Relaxed structures from a DFT study of the etch step (*N)2(*NH)Si(OH) + H2O(g) → (*N)2Si(OH)2···*NH2 (H2O adding across the Si-N back bond (to *NH), with a neighbouring group of the surface as the proton's relay) on β-Si3N4(0001) with 6.0 NH2 and 6.0 NH per nm²

They can include metastable forms, forms that only their symmetry keeps from distorting, and reference structures, such as a clean host or a free molecule. Many lattices were held, and may come from another functional. Learned potentials proposed many of the starting structures, and made any amorphous part.

A slab (46 H, 68 N, 2 O and 45 Si atoms), relaxed in r2SCAN+rVV10 with the first 60 atoms held:
161
Lattice="13.1581 0 0 -6.5791 11.3953 0 0 0 25" pbc="T T F"
H 10.907 0.976 6
H 6.859 1.361 6
H 1.971 1.461 6
H 4.328 4.775 6
H 0.28 5.159 6
H 8.55 5.26 6
H -2.251 8.573 6
H 6.859 8.958 6
H 1.971 9.058 6
H 4.546 1.866 6.36
H -0.657 2.727 6.36
H 9.269 3.005 6.359
H -2.033 5.664 6.36
H 5.922 6.525 6.36
H 2.689 6.803 6.359
H 4.546 9.463 6.36
H -0.657 10.323 6.36
H -3.89 10.602 6.359
N 8.772 0 7.197
Si 10.487 0.212 7.197
Si 7.731 1.379 7.197
Si 1.52 2.207 7.197
N -0.203 2.392 7.197
N 4.609 2.426 7.197
N 8.752 2.779 7.197
N 2.193 3.798 7.197
Si 3.908 4.011 7.197
Si 1.152 5.177 7.197
Si 8.099 6.006 7.197
N -1.97 6.225 7.197
N 6.376 6.191 7.197
N 2.173 6.577 7.197
N -4.386 7.597 7.197
Si -2.672 7.809 7.197
Si 7.731 8.975 7.197
Si 1.52 9.804 7.197
N -0.203 9.989 7.197
N 4.609 10.023 7.197
N -4.406 10.375 7.197
N 4.386 0 8.649
N 10.985 1.02 8.649
N 1.97 1.372 8.649
N 6.783 1.406 8.649
Si 5.059 1.591 8.649
Si -1.152 2.42 8.649
Si 9.251 3.586 8.649
N -2.193 3.799 8.649
N 4.406 4.818 8.649
N 0.203 5.205 8.649
N 8.549 5.171 8.649
Si -1.52 5.389 8.649
Si 5.427 6.218 8.649
Si 2.672 7.384 8.649
N 4.386 7.597 8.649
N -2.173 8.617 8.649
N 1.97 8.969 8.649
N 6.782 9.003 8.649
Si 5.059 9.188 8.649
Si -1.152 10.017 8.649
Si -3.908 11.183 8.649
N 8.775 0.002 10.136
Si 10.498 0.201 10.106
Si 7.737 1.388 10.103
Si 1.508 2.212 10.099
N -0.219 2.393 10.096
N 4.619 2.412 10.096
N 8.761 2.79 10.095
N 2.193 3.802 10.115
Si 3.912 3.996 10.098
Si 1.16 5.189 10.097
Si 8.089 6.009 10.098
N -1.966 6.211 10.093
N 6.363 6.188 10.092
N 2.181 6.592 10.095
N -4.386 7.599 10.129
Si -2.665 7.798 10.103
Si 7.737 8.987 10.101
Si 1.505 9.807 10.101
N -0.22 9.992 10.096
N 4.618 10.009 10.095
N -4.404 10.391 10.097
N 1.958 1.39 11.547
Si 9.251 3.603 11.549
N 4.412 4.797 11.55
N 0.214 5.222 11.547
N 8.543 5.179 11.55
Si 5.416 6.198 11.547
N 11.007 0.996 11.567
N 6.793 1.414 11.557
Si 5.07 1.582 11.559
Si -1.152 2.408 11.565
Si -1.504 5.391 11.555
Si 2.665 7.401 11.555
N -2.17 8.6 11.555
N 1.955 8.976 11.554
N 6.79 8.998 11.553
Si 5.074 9.177 11.553
Si -1.171 10.006 11.557
Si -3.927 11.204 11.562
N -2.188 3.798 11.659
N 4.386 7.589 11.653
N -2.202 11.394 11.653
N 4.559 2.449 12.943
N 8.738 2.729 12.927
N 6.429 6.188 12.926
N -2.007 6.262 12.935
N 2.165 6.537 12.941
N -0.159 10.01 12.935
N 4.549 10.028 12.943
N -4.455 10.333 12.927
Si 10.482 0.218 13.03
Si 7.721 1.356 13.02
Si 1.55 2.213 13.021
N -0.153 2.43 12.963
Si 3.891 4.023 13.01
Si 1.148 5.166 13.005
Si 8.129 6.004 13.013
Si -2.677 7.836 13.028
Si 7.726 8.949 13.016
Si 1.532 9.805 13.017
N 2.193 3.811 13.126
N -4.38 7.591 13.181
N 2.196 11.393 13.186
H 9.452 2.776 13.648
H -0.423 3.209 13.572
H -2.394 5.629 13.634
H 2.921 6.486 13.625
H 6.028 6.778 13.648
H 4.033 9.404 13.569
H -0.518 10.659 13.635
H 4.181 1.821 13.65
H -3.842 10.481 13.724
O 2.094 1.448 14.349
N 6.737 1.297 14.433
H 11.714 1.725 14.39
N 4.33 4.915 14.429
N 0.148 5.065 14.412
N 8.667 5.17 14.431
N -2.239 8.717 14.435
N 2.11 8.977 14.42
H 5.822 9.241 14.419
N 10.991 1.021 14.477
N 6.786 8.94 14.473
H 6.067 2.034 14.598
H 8.273 4.257 14.611
H 5.323 5.031 14.589
H -0.494 5.824 14.595
H 1.792 8.031 14.574
H -1.265 8.902 14.623
H 1.448 0.883 14.856
H 6.914 8.165 15.107
H 10.288 1.261 15.16
H 0.632 4.769 15.25
H 7.189 0.991 15.283
H 3.874 4.561 15.263
H 8.687 5.735 15.27
H -2.767 8.53 15.275
H 2.104 9.523 15.272
H 12.615 0.285 15.425
H 7.036 10.527 15.398
O 0.343 0.042 15.757

A slab (46 H, 68 N, 2 O and 45 Si atoms), relaxed in r2SCAN+rVV10 with the first 60 atoms held:
161
Lattice="13.1581 0 0 -6.5791 11.3953 0 0 0 25" pbc="T T F"
H 10.907 0.976 6
H 6.859 1.361 6
H 1.971 1.461 6
H 4.328 4.775 6
H 0.28 5.159 6
H 8.55 5.26 6
H -2.251 8.573 6
H 6.859 8.958 6
H 1.971 9.058 6
H 4.546 1.866 6.36
H -0.657 2.727 6.36
H 9.269 3.005 6.359
H -2.033 5.664 6.36
H 5.922 6.525 6.36
H 2.689 6.803 6.359
H 4.546 9.463 6.36
H -0.657 10.323 6.36
H -3.89 10.602 6.359
N 8.772 0 7.197
Si 10.487 0.212 7.197
Si 7.731 1.379 7.197
Si 1.52 2.207 7.197
N -0.203 2.392 7.197
N 4.609 2.426 7.197
N 8.752 2.779 7.197
N 2.193 3.798 7.197
Si 3.908 4.011 7.197
Si 1.152 5.177 7.197
Si 8.099 6.006 7.197
N -1.97 6.225 7.197
N 6.376 6.191 7.197
N 2.173 6.577 7.197
N -4.386 7.597 7.197
Si -2.672 7.809 7.197
Si 7.731 8.975 7.197
Si 1.52 9.804 7.197
N -0.203 9.989 7.197
N 4.609 10.023 7.197
N -4.406 10.375 7.197
N 4.386 0 8.649
N 10.985 1.02 8.649
N 1.97 1.372 8.649
N 6.783 1.406 8.649
Si 5.059 1.591 8.649
Si -1.152 2.42 8.649
Si 9.251 3.586 8.649
N -2.193 3.799 8.649
N 4.406 4.818 8.649
N 0.203 5.205 8.649
N 8.549 5.171 8.649
Si -1.52 5.389 8.649
Si 5.427 6.218 8.649
Si 2.672 7.384 8.649
N 4.386 7.597 8.649
N -2.173 8.617 8.649
N 1.97 8.969 8.649
N 6.782 9.003 8.649
Si 5.059 9.188 8.649
Si -1.152 10.017 8.649
Si -3.908 11.183 8.649
Si 10.506 0.197 10.109
Si 7.741 1.378 10.096
Si 1.516 2.19 10.147
N -0.22 2.403 10.105
N 4.619 2.414 10.089
N 8.755 2.785 10.087
N 2.189 3.785 10.12
Si 3.906 3.996 10.098
Si 1.161 5.176 10.096
Si 8.075 6.009 10.099
N -1.966 6.223 10.082
N 6.352 6.182 10.099
N 2.176 6.585 10.088
N 8.769 7.596 10.131
Si -2.67 7.804 10.098
Si 7.74 8.99 10.098
Si 1.509 9.8 10.103
N -0.216 9.989 10.093
N 4.63 10.01 10.098
N -4.39 10.384 10.093
N 2.207 11.391 10.136
N 6.805 1.404 11.547
Si 5.084 1.594 11.55
Si -1.215 2.45 11.509
Si 9.216 3.608 11.539
N 0.204 5.205 11.543
Si -1.51 5.403 11.533
Si 2.671 7.389 11.548
N 4.389 0.004 11.64
N 11.016 1.001 11.583
N 1.904 1.347 11.618
N 10.927 3.827 11.595
N 4.369 4.801 11.553
N 8.506 5.172 11.553
Si 5.398 6.182 11.56
N 4.388 7.588 11.638
N -2.163 8.594 11.555
N 1.95 8.962 11.554
N 6.803 9.011 11.556
Si 5.082 9.168 11.553
Si -1.164 10.007 11.552
Si -3.91 11.198 11.558
N 4.62 2.478 12.917
N 8.756 2.717 12.923
N -2.017 6.239 12.928
N 6.402 6.196 12.946
N 2.189 6.502 12.923
N -0.159 10.015 12.936
N 4.549 10.017 12.931
N -4.341 10.253 12.93
Si 10.477 0.189 13.033
Si 7.722 1.355 13.013
N -0.297 2.65 13.023
Si 3.818 3.981 13
Si 1.172 5.137 12.992
Si 8.094 5.984 13.023
Si -2.679 7.807 13.011
Si 7.737 8.914 13.008
Si 1.535 9.796 13.016
N 2.11 3.714 13.124
Si 1.469 2.003 13.24
N 8.778 7.559 13.184
N 2.191 11.39 13.175
H -0.427 3.606 13.387
H 4.208 1.862 13.62
H 9.464 2.781 13.648
H -2.43 5.601 13.609
H 2.946 6.439 13.608
H 6.054 6.857 13.641
H 4.118 9.38 13.602
H -3.566 10.173 13.592
H -0.493 10.703 13.613
H -0.872 2.114 13.691
H -5.505 11.258 13.768
O 0.537 0.667 13.899
N 6.736 1.296 14.424
N 4.234 4.897 14.416
N 0.146 5.122 14.391
N 8.654 5.147 14.432
N -2.233 8.704 14.421
N 6.729 8.878 14.407
N 2.1 8.961 14.414
N 10.994 1.003 14.474
O 2.625 1.703 14.489
H -0.473 5.906 14.543
H 1.811 8.002 14.548
H -1.251 8.922 14.536
H 6.059 9.629 14.508
H 6.049 2.022 14.571
H 8.26 4.231 14.606
H 5.222 5.071 14.554
H 11.918 0.717 14.796
H 2.355 0.921 14.978
H 10.324 1.031 15.23
H 0.605 4.821 15.241
H 7.191 1.012 15.28
H 3.822 4.5 15.252
H 8.616 5.713 15.27
H -2.645 8.37 15.282
H 7.222 8.708 15.274
H 2.083 9.489 15.276

A slab (46 H, 68 N, 2 O and 45 Si atoms), relaxed in r2SCAN+rVV10 with the first 60 atoms held:
161
Lattice="13.1581 0 0 -6.5791 11.3953 0 0 0 25" pbc="T T F"
H 10.907 0.976 6
H 6.859 1.361 6
H 1.971 1.461 6
H 4.328 4.775 6
H 0.28 5.159 6
H 8.55 5.26 6
H -2.251 8.573 6
H 6.859 8.958 6
H 1.971 9.058 6
H 4.546 1.866 6.36
H -0.657 2.727 6.36
H 9.269 3.005 6.359
H -2.033 5.664 6.36
H 5.922 6.525 6.36
H 2.689 6.803 6.359
H 4.546 9.463 6.36
H -0.657 10.323 6.36
H -3.89 10.602 6.359
N 8.772 0 7.197
Si 10.487 0.212 7.197
Si 7.731 1.379 7.197
Si 1.52 2.207 7.197
N -0.203 2.392 7.197
N 4.609 2.426 7.197
N 8.752 2.779 7.197
N 2.193 3.798 7.197
Si 3.908 4.011 7.197
Si 1.152 5.177 7.197
Si 8.099 6.006 7.197
N -1.97 6.225 7.197
N 6.376 6.191 7.197
N 2.173 6.577 7.197
N -4.386 7.597 7.197
Si -2.672 7.809 7.197
Si 7.731 8.975 7.197
Si 1.52 9.804 7.197
N -0.203 9.989 7.197
N 4.609 10.023 7.197
N -4.406 10.375 7.197
N 4.386 0 8.649
N 10.985 1.02 8.649
N 1.97 1.372 8.649
N 6.783 1.406 8.649
Si 5.059 1.591 8.649
Si -1.152 2.42 8.649
Si 9.251 3.586 8.649
N -2.193 3.799 8.649
N 4.406 4.818 8.649
N 0.203 5.205 8.649
N 8.549 5.171 8.649
Si -1.52 5.389 8.649
Si 5.427 6.218 8.649
Si 2.672 7.384 8.649
N 4.386 7.597 8.649
N -2.173 8.617 8.649
N 1.97 8.969 8.649
N 6.782 9.003 8.649
Si 5.059 9.188 8.649
Si -1.152 10.017 8.649
Si -3.908 11.183 8.649
N 8.773 0 10.131
Si 10.494 0.2 10.102
Si 7.74 1.391 10.101
Si 1.504 2.211 10.091
N -0.221 2.392 10.094
N 4.617 2.413 10.095
N 8.758 2.795 10.096
N 2.192 3.799 10.123
Si 3.913 4 10.103
Si 1.159 5.19 10.103
Si 8.084 6.006 10.102
N -1.961 6.213 10.095
N 6.36 6.191 10.095
N 2.182 6.591 10.095
N -4.387 7.597 10.132
Si -2.666 7.797 10.101
Si 7.737 8.987 10.103
Si 1.508 9.804 10.102
N -0.218 9.988 10.093
N 4.619 10.01 10.095
N -4.393 10.384 10.096
N 1.949 1.37 11.535
N 4.389 0 11.648
N 10.989 1.003 11.556
N 6.796 1.418 11.555
Si 5.078 1.588 11.555
Si -1.166 2.409 11.556
Si 9.245 3.606 11.558
N -2.194 3.8 11.648
N 4.412 4.799 11.557
N 0.217 5.217 11.555
N 8.534 5.181 11.558
Si -1.5 5.386 11.558
Si 5.415 6.204 11.559
Si 2.668 7.398 11.559
N 4.388 7.597 11.647
N -2.172 8.604 11.555
N 1.953 8.973 11.556
N 6.799 9.034 11.562
Si 5.074 9.185 11.558
Si -1.159 10.005 11.554
Si -3.906 11.199 11.55
N -0.159 2.415 12.937
N 4.563 2.454 12.934
N 8.751 2.73 12.939
N 6.423 6.22 12.938
N -2.007 6.254 12.94
N 2.171 6.523 12.939
N -0.156 10.018 12.937
N 4.558 10.05 12.938
Si 10.475 0.229 13.02
Si 7.724 1.365 13.019
Si 1.533 2.224 12.977
Si 3.896 4.029 13.026
Si 1.142 5.16 13.025
Si 8.117 6.018 13.019
Si -2.675 7.82 13.016
Si 7.722 8.972 13.027
Si 1.539 9.805 13.019
N -4.395 10.354 12.975
N 2.192 3.792 13.149
N 8.77 0.001 13.182
N -4.383 7.612 13.177
H 9.511 2.68 13.62
H -0.479 3.113 13.613
H -2.408 5.622 13.634
H 2.924 6.473 13.627
H 6.072 6.881 13.632
H 4.136 9.416 13.618
H -3.58 10.192 13.578
H -0.494 10.701 13.616
H 4.225 1.824 13.657
H 1.918 0.408 14.137
O 2.018 1.372 14.311
N 10.914 1.136 14.422
N 6.723 1.299 14.428
N 4.301 4.912 14.443
N 0.169 5.048 14.438
N 8.684 5.19 14.425
N -2.246 8.743 14.415
N 6.718 8.902 14.428
N 2.1 8.974 14.424
H 8.376 4.235 14.55
H -1.264 8.947 14.549
H 6.042 9.644 14.547
H 11.891 1.358 14.554
H 6.098 2.078 14.59
H 5.273 5.117 14.623
H 1.799 8.018 14.559
H -0.481 5.789 14.652
H 10.485 0.821 15.282
H 7.223 1.056 15.274
H 3.809 4.591 15.272
H 0.666 4.709 15.257
H 8.599 5.719 15.283
H -2.678 8.422 15.272
H 7.218 8.718 15.289
H 2.049 9.506 15.282
H 2.152 2.603 15.702
O 2.206 3.364 16.312
H 2.156 2.98 17.191

A slab (46 H, 68 N, 2 O and 45 Si atoms), relaxed in r2SCAN+rVV10 with the first 60 atoms held:
161
Lattice="13.1581 0 0 -6.5791 11.3953 0 0 0 25" pbc="T T F"
H 10.907 0.976 6
H 6.859 1.361 6
H 1.971 1.461 6
H 4.328 4.775 6
H 0.28 5.159 6
H 8.55 5.26 6
H -2.251 8.573 6
H 6.859 8.958 6
H 1.971 9.058 6
H 4.546 1.866 6.36
H -0.657 2.727 6.36
H 9.269 3.005 6.359
H -2.033 5.664 6.36
H 5.922 6.525 6.36
H 2.689 6.803 6.359
H 4.546 9.463 6.36
H -0.657 10.323 6.36
H -3.89 10.602 6.359
N 8.772 0 7.197
Si 10.487 0.212 7.197
Si 7.731 1.379 7.197
Si 1.52 2.207 7.197
N -0.203 2.392 7.197
N 4.609 2.426 7.197
N 8.752 2.779 7.197
N 2.193 3.798 7.197
Si 3.908 4.011 7.197
Si 1.152 5.177 7.197
Si 8.099 6.006 7.197
N -1.97 6.225 7.197
N 6.376 6.191 7.197
N 2.173 6.577 7.197
N -4.386 7.597 7.197
Si -2.672 7.809 7.197
Si 7.731 8.975 7.197
Si 1.52 9.804 7.197
N -0.203 9.989 7.197
N 4.609 10.023 7.197
N -4.406 10.375 7.197
N 4.386 0 8.649
N 10.985 1.02 8.649
N 1.97 1.372 8.649
N 6.783 1.406 8.649
Si 5.059 1.591 8.649
Si -1.152 2.42 8.649
Si 9.251 3.586 8.649
N -2.193 3.799 8.649
N 4.406 4.818 8.649
N 0.203 5.205 8.649
N 8.549 5.171 8.649
Si -1.52 5.389 8.649
Si 5.427 6.218 8.649
Si 2.672 7.384 8.649
N 4.386 7.597 8.649
N -2.173 8.617 8.649
N 1.97 8.969 8.649
N 6.782 9.003 8.649
Si 5.059 9.188 8.649
Si -1.152 10.017 8.649
Si -3.908 11.183 8.649
N 8.77 0.001 10.123
Si 10.491 0.202 10.107
Si 7.738 1.39 10.103
Si 1.504 2.21 10.096
N -0.22 2.391 10.096
N 4.62 2.412 10.097
N 8.758 2.796 10.098
N 2.194 3.799 10.127
Si 3.915 3.997 10.102
Si 1.161 5.189 10.1
Si 8.086 6.008 10.099
N -1.961 6.213 10.095
N 6.361 6.187 10.094
N 2.179 6.591 10.094
N -4.385 7.598 10.131
Si -2.664 7.799 10.101
Si 7.739 8.989 10.102
Si 1.507 9.806 10.101
N -0.218 9.989 10.093
N 4.619 10.011 10.091
N -4.393 10.388 10.097
N 1.958 1.38 11.542
Si -1.501 5.38 11.55
Si 5.074 9.181 11.549
N 10.979 0.998 11.562
N 6.801 1.429 11.561
Si 5.081 1.59 11.56
Si -1.168 2.395 11.558
Si 9.25 3.605 11.555
N -2.191 3.797 11.648
N 4.411 4.795 11.56
N 0.217 5.212 11.554
N 8.538 5.183 11.559
Si 5.408 6.205 11.551
Si 2.663 7.404 11.556
N 4.383 7.594 11.636
N -2.17 8.606 11.555
N 1.952 8.976 11.554
N 6.8 9.024 11.557
Si -1.154 10.007 11.557
Si -3.905 11.206 11.551
N 4.393 0.001 11.651
N -0.149 2.404 12.925
N 4.557 2.45 12.943
N 8.751 2.745 12.946
N 6.415 6.236 12.931
N -2.005 6.26 12.927
N 2.167 6.522 12.934
N -0.148 10.016 12.938
N 4.571 10.034 12.927
Si 7.735 1.368 13.024
Si 1.537 2.212 13.007
Si 3.893 4.025 13.027
Si 1.145 5.155 13.014
Si 8.107 6.03 13.004
Si -2.676 7.828 13.016
Si 7.719 8.974 13.025
Si 1.551 9.816 13.02
N -4.393 10.344 12.963
Si 10.493 0.208 13.051
N 8.78 0.012 13.157
N 2.189 3.793 13.183
N -4.382 7.61 13.18
H 4.186 1.818 13.649
H 2.915 6.491 13.628
H 6.079 6.923 13.608
H 4.172 9.405 13.624
H -3.587 10.202 13.582
H -0.483 10.7 13.619
H 9.445 2.836 13.684
H -0.582 2.877 13.711
H -2.33 5.633 13.655
H 1.907 0.401 14.142
O 2.021 1.358 14.321
N 6.742 1.297 14.434
N 4.329 4.928 14.431
N -2.239 8.733 14.417
N 6.723 8.895 14.43
N 2.122 9.001 14.423
N 11.052 0.833 14.54
N 0.162 5.156 14.46
N 8.57 5.185 14.465
H 12.063 0.879 14.603
H 6.081 2.043 14.596
H 8.092 4.293 14.562
H 5.303 5.166 14.552
H -0.319 6.036 14.615
H 1.813 8.063 14.627
H -1.266 8.97 14.551
H 6.038 9.629 14.561
H 10.697 1.696 14.941
H -1.449 4.202 15.038
H 10.156 4.37 15.061
H 7.23 1.037 15.282
O 10.882 3.764 15.326
H 3.918 4.586 15.29
H 0.729 4.936 15.274
H 8.359 5.759 15.277
H -2.684 8.45 15.28
H 7.234 8.727 15.288
H 2.237 9.566 15.253

A slab (46 H, 68 N, 2 O and 45 Si atoms), relaxed in r2SCAN+rVV10 with the first 60 atoms held:
161
Lattice="13.1581 0 0 -6.5791 11.3953 0 0 0 25" pbc="T T F"
H 10.907 0.976 6
H 6.859 1.361 6
H 1.971 1.461 6
H 4.328 4.775 6
H 0.28 5.159 6
H 8.55 5.26 6
H -2.251 8.573 6
H 6.859 8.958 6
H 1.971 9.058 6
H 4.546 1.866 6.36
H -0.657 2.727 6.36
H 9.269 3.005 6.359
H -2.033 5.664 6.36
H 5.922 6.525 6.36
H 2.689 6.803 6.359
H 4.546 9.463 6.36
H -0.657 10.323 6.36
H -3.89 10.602 6.359
N 8.772 0 7.197
Si 10.487 0.212 7.197
Si 7.731 1.379 7.197
Si 1.52 2.207 7.197
N -0.203 2.392 7.197
N 4.609 2.426 7.197
N 8.752 2.779 7.197
N 2.193 3.798 7.197
Si 3.908 4.011 7.197
Si 1.152 5.177 7.197
Si 8.099 6.006 7.197
N -1.97 6.225 7.197
N 6.376 6.191 7.197
N 2.173 6.577 7.197
N -4.386 7.597 7.197
Si -2.672 7.809 7.197
Si 7.731 8.975 7.197
Si 1.52 9.804 7.197
N -0.203 9.989 7.197
N 4.609 10.023 7.197
N -4.406 10.375 7.197
N 4.386 0 8.649
N 10.985 1.02 8.649
N 1.97 1.372 8.649
N 6.783 1.406 8.649
Si 5.059 1.591 8.649
Si -1.152 2.42 8.649
Si 9.251 3.586 8.649
N -2.193 3.799 8.649
N 4.406 4.818 8.649
N 0.203 5.205 8.649
N 8.549 5.171 8.649
Si -1.52 5.389 8.649
Si 5.427 6.218 8.649
Si 2.672 7.384 8.649
N 4.386 7.597 8.649
N -2.173 8.617 8.649
N 1.97 8.969 8.649
N 6.782 9.003 8.649
Si 5.059 9.188 8.649
Si -1.152 10.017 8.649
Si -3.908 11.183 8.649
N 8.772 0.001 10.128
Si 10.493 0.201 10.103
Si 7.739 1.391 10.101
Si 1.504 2.212 10.09
N -0.22 2.392 10.094
N 4.617 2.413 10.095
N 8.758 2.795 10.095
N 2.192 3.799 10.128
Si 3.913 4 10.103
Si 1.157 5.191 10.107
Si 8.083 6.006 10.101
N -1.959 6.211 10.097
N 6.358 6.191 10.096
N 2.181 6.591 10.093
N -4.387 7.596 10.132
Si -2.665 7.795 10.101
Si 7.738 8.986 10.102
Si 1.509 9.805 10.101
N -0.217 9.988 10.092
N 4.619 10.011 10.095
N -4.393 10.384 10.095
N 1.953 1.372 11.534
Si -3.903 11.2 11.546
N 4.391 0 11.646
N 10.986 1.003 11.556
N 6.795 1.42 11.555
Si 5.077 1.589 11.555
Si -1.167 2.406 11.555
Si 9.245 3.606 11.557
N 4.41 4.798 11.559
N 0.219 5.216 11.562
N 8.531 5.18 11.557
Si -1.497 5.384 11.56
Si 5.412 6.206 11.559
Si 2.666 7.399 11.556
N 4.387 7.599 11.648
N -2.171 8.605 11.554
N 1.956 8.975 11.554
N 6.799 9.034 11.561
Si 5.074 9.188 11.559
Si -1.157 10.004 11.553
N -2.194 3.799 11.651
N -0.156 2.401 12.933
N 4.556 2.453 12.935
N 8.748 2.73 12.939
N 6.422 6.225 12.938
N -2.019 6.251 12.938
N 2.166 6.522 12.929
N -0.154 10.017 12.935
N 4.565 10.055 12.94
Si 10.48 0.233 13.028
Si 7.725 1.363 13.017
Si 1.537 2.22 12.98
Si 3.89 4.028 13.027
Si 1.139 5.163 13.047
Si 8.116 6.02 13.017
Si -2.677 7.821 13.014
Si 7.721 8.973 13.025
Si 1.541 9.805 13.018
N -4.39 10.351 12.971
N 8.772 0.001 13.179
N 2.188 3.789 13.176
N -4.385 7.614 13.176
H 9.513 2.673 13.614
H -2.45 5.62 13.617
H 2.897 6.513 13.64
H 6.075 6.893 13.627
H 4.15 9.421 13.625
H -3.573 10.183 13.57
H -0.493 10.697 13.616
H 4.216 1.822 13.656
H -0.531 3.008 13.657
H 1.914 0.368 14.062
O 2.005 1.327 14.296
N 10.882 1.136 14.439
N 6.722 1.295 14.425
N 4.325 4.919 14.432
N 8.685 5.191 14.422
N -2.246 8.744 14.411
N 6.722 8.91 14.43
N 2.096 8.97 14.424
H 8.385 4.233 14.544
N 0.233 5.159 14.489
H -1.263 8.942 14.545
H 6.096 2.072 14.587
H 5.299 5.127 14.6
H -0.568 5.755 14.613
H 1.76 8.028 14.579
H 6.052 9.659 14.552
H 11.833 1.358 14.698
H 0.304 4.408 15.163
H 10.339 0.897 15.258
H 7.214 1.042 15.271
H 3.829 4.668 15.276
H 8.606 5.718 15.282
H -2.675 8.421 15.269
H 7.227 8.729 15.288
H 2.071 9.515 15.276
H 0.966 1.939 15.592
O 0.261 2.411 16.087
H 0.505 2.342 17.013

A slab (46 H, 68 N, 2 O and 45 Si atoms), relaxed in r2SCAN+rVV10 with the first 60 atoms held:
161
Lattice="13.1581 0 0 -6.5791 11.3953 0 0 0 25" pbc="T T F"
H 10.907 0.976 6
H 6.859 1.361 6
H 1.971 1.461 6
H 4.328 4.775 6
H 0.28 5.159 6
H 8.55 5.26 6
H -2.251 8.573 6
H 6.859 8.958 6
H 1.971 9.058 6
H 4.546 1.866 6.36
H -0.657 2.727 6.36
H 9.269 3.005 6.359
H -2.033 5.664 6.36
H 5.922 6.525 6.36
H 2.689 6.803 6.359
H 4.546 9.463 6.36
H -0.657 10.323 6.36
H -3.89 10.602 6.359
N 8.772 0 7.197
Si 10.487 0.212 7.197
Si 7.731 1.379 7.197
Si 1.52 2.207 7.197
N -0.203 2.392 7.197
N 4.609 2.426 7.197
N 8.752 2.779 7.197
N 2.193 3.798 7.197
Si 3.908 4.011 7.197
Si 1.152 5.177 7.197
Si 8.099 6.006 7.197
N -1.97 6.225 7.197
N 6.376 6.191 7.197
N 2.173 6.577 7.197
N -4.386 7.597 7.197
Si -2.672 7.809 7.197
Si 7.731 8.975 7.197
Si 1.52 9.804 7.197
N -0.203 9.989 7.197
N 4.609 10.023 7.197
N -4.406 10.375 7.197
N 4.386 0 8.649
N 10.985 1.02 8.649
N 1.97 1.372 8.649
N 6.783 1.406 8.649
Si 5.059 1.591 8.649
Si -1.152 2.42 8.649
Si 9.251 3.586 8.649
N -2.193 3.799 8.649
N 4.406 4.818 8.649
N 0.203 5.205 8.649
N 8.549 5.171 8.649
Si -1.52 5.389 8.649
Si 5.427 6.218 8.649
Si 2.672 7.384 8.649
N 4.386 7.597 8.649
N -2.173 8.617 8.649
N 1.97 8.969 8.649
N 6.782 9.003 8.649
Si 5.059 9.188 8.649
Si -1.152 10.017 8.649
Si -3.908 11.183 8.649
Si 10.5 0.192 10.099
Si 7.753 1.367 10.088
N -0.215 2.397 10.083
N 4.63 2.427 10.095
N 8.764 2.781 10.093
N 2.193 3.783 10.124
Si 3.903 4.008 10.097
Si 1.163 5.171 10.097
Si 8.083 6.014 10.095
N -1.944 6.226 10.094
N 6.359 6.189 10.093
N 2.168 6.587 10.092
N -4.381 7.596 10.112
Si -2.663 7.807 10.104
Si 7.74 8.981 10.097
Si 1.501 9.798 10.102
N -0.225 9.996 10.102
N 4.626 10.009 10.096
N -4.395 10.387 10.104
N 2.208 11.381 10.113
Si 1.515 2.188 10.154
N 6.829 1.356 11.538
Si 5.128 1.621 11.543
Si -1.204 2.432 11.479
Si 9.235 3.616 11.539
N 4.35 4.853 11.53
N 8.531 5.183 11.545
Si 5.404 6.211 11.547
N 6.785 8.96 11.536
Si 5.078 9.171 11.549
N 10.998 1.002 11.562
N 1.922 1.376 11.636
N -2.206 3.821 11.619
N 0.226 5.157 11.557
Si -1.488 5.402 11.551
Si 2.655 7.385 11.559
N -2.187 8.622 11.556
N 1.946 8.963 11.553
Si -1.174 10.023 11.568
Si -3.936 11.208 11.571
N 4.384 0.042 11.693
N 4.373 7.598 11.654
N -0.2 2.456 12.913
N 4.831 2.625 12.891
N 8.735 2.74 12.918
N 6.408 6.182 12.935
N -1.987 6.278 12.926
N 2.15 6.507 12.942
N -0.154 10.01 12.945
N 4.598 10.045 12.938
N -4.463 10.302 12.925
Si 10.483 0.199 13.031
Si 7.748 1.356 13.005
Si 3.917 4.057 13.011
Si 1.179 5.104 13.017
Si 8.105 6.006 13.006
Si -2.692 7.834 13.032
Si 7.703 8.932 13.008
Si 1.541 9.798 13.014
N 8.764 7.585 13.136
N 2.202 11.388 13.137
N 2.226 3.741 13.195
Si 1.672 2.084 13.319
H -0.395 3.322 13.448
H 3.653 0.883 13.514
H -0.658 1.775 13.529
H 2.898 6.491 13.636
H 6.067 6.852 13.626
H 4.188 9.409 13.624
H -2.302 5.647 13.659
H -0.518 10.628 13.666
H 4.871 2.12 13.764
H 9.159 3.108 13.76
H -4.271 10.799 13.79
O 2.94 1.191 14.086
N 0.141 4.98 14.39
N 4.305 4.951 14.437
N 8.639 5.182 14.445
N 6.731 8.844 14.432
N 2.119 8.99 14.42
N 11.032 0.894 14.504
N 6.824 1.318 14.477
N -2.198 8.509 14.533
H 5.268 5.179 14.634
H -0.465 5.746 14.643
H 1.795 8.055 14.621
H -1.217 8.754 14.582
H 6.072 9.586 14.617
H 6.437 2.182 14.831
H 8.031 4.456 14.803
H 11.949 0.728 14.901
H 10.602 1.703 14.926
O 0.871 1.833 14.856
H -2.747 9.282 14.888
H 7.293 0.822 15.224
H 0.516 4.487 15.188
H 8.869 5.828 15.192
H 3.794 4.673 15.264
H 7.238 8.578 15.266
H 2.209 9.554 15.254
H 1.524 1.479 15.465
